Relaxed surfaces of Zr3AsTe3 (P63/m)

Miller indices refer to the conventional cell with roughly a = 10.7 Å, c = 3.8 Å. A slab's termination, or an adsorbate's site, needn't be the most stable one. Unless it was free, the lattice is the bulk crystal's, which may come from another functional.

A (10-10) slab with H added as an adsorbate (4 As, 1 H, 12 Te and 12 Zr atoms), relaxed in r2SCAN with the first 22 atoms held:
29
Lattice="7.7432 0 0 0 11.0475 0 0 0 25.4906" pbc="T T F"
Te 2.904 6.596 6.192
Te 6.775 6.596 6.192
Zr 0.968 6.431 8.169
Zr 4.84 6.431 8.169
Te 0.968 8.902 9.542
Te 4.84 8.902 9.542
Te 2.904 1.368 9.865
Te 6.775 1.368 9.865
As 2.904 5.407 9.93
As 6.775 5.407 9.93
Zr 0.968 3.512 10.326
Zr 4.84 3.512 10.326
Zr 0.968 6.711 11.511
Zr 4.84 6.711 11.511
Zr 2.904 9.86 11.48
Zr 6.775 9.86 11.48
Zr 2.904 2.012 12.665
Zr 6.775 2.012 12.665
As 0.968 0.116 13.06
As 4.84 0.116 13.06
Te 0.968 4.156 13.126
Te 4.84 4.156 13.126
Te 6.798 7.686 13.45
Te 2.885 7.779 13.464
H 2.919 1.378 14.628
Zr 6.73 10.177 14.827
Zr 2.883 10.477 14.945
Te 4.799 9.547 16.725
Te 0.853 10.793 16.826

A (10-10) slab (4 As, 12 Te and 12 Zr atoms), relaxed in r2SCAN with the first 22 atoms held:
28
Lattice="7.7432 0 0 0 11.0475 0 0 0 25.4906" pbc="T T F"
Te 2.904 6.596 6.192
Te 6.775 6.596 6.192
Zr 0.968 6.431 8.169
Zr 4.84 6.431 8.169
Te 0.968 8.902 9.542
Te 4.84 8.902 9.542
Te 2.904 1.368 9.865
Te 6.775 1.368 9.865
As 2.904 5.407 9.93
As 6.775 5.407 9.93
Zr 0.968 3.512 10.326
Zr 4.84 3.512 10.326
Zr 0.968 6.711 11.511
Zr 4.84 6.711 11.511
Zr 2.904 9.86 11.48
Zr 6.775 9.86 11.48
Zr 2.904 2.012 12.665
Zr 6.775 2.012 12.665
As 0.968 0.116 13.06
As 4.84 0.116 13.06
Te 0.968 4.156 13.126
Te 4.84 4.156 13.126
Te 2.877 7.685 13.447
Te 6.801 7.685 13.447
Zr 2.942 10.179 14.826
Zr 6.738 10.179 14.826
Te 4.84 9.491 16.719
Te 0.968 10.836 16.703

A (10-10) slab with OH added as an adsorbate (4 As, 1 H, 1 O, 12 Te and 12 Zr atoms), relaxed in r2SCAN with the first 22 atoms held:
30
Lattice="7.7432 0 0 0 11.0475 0 0 0 25.4906" pbc="T T F"
Te 2.904 6.596 6.192
Te 6.775 6.596 6.192
Zr 0.968 6.431 8.169
Zr 4.84 6.431 8.169
Te 0.968 8.902 9.542
Te 4.84 8.902 9.542
Te 2.904 1.368 9.865
Te 6.775 1.368 9.865
As 2.904 5.407 9.93
As 6.775 5.407 9.93
Zr 0.968 3.512 10.326
Zr 4.84 3.512 10.326
Zr 0.968 6.711 11.511
Zr 4.84 6.711 11.511
Zr 2.904 9.86 11.48
Zr 6.775 9.86 11.48
Zr 2.904 2.012 12.665
Zr 6.775 2.012 12.665
As 0.968 0.116 13.06
As 4.84 0.116 13.06
Te 0.968 4.156 13.126
Te 4.84 4.156 13.126
Te 2.921 7.669 13.445
Te 6.766 7.774 13.447
Zr 2.857 10.138 14.819
O 6.858 1.622 14.893
Zr 6.732 10.583 15.011
H 6.295 2.138 15.48
Te 0.91 9.476 16.693
Te 4.713 10.384 16.905
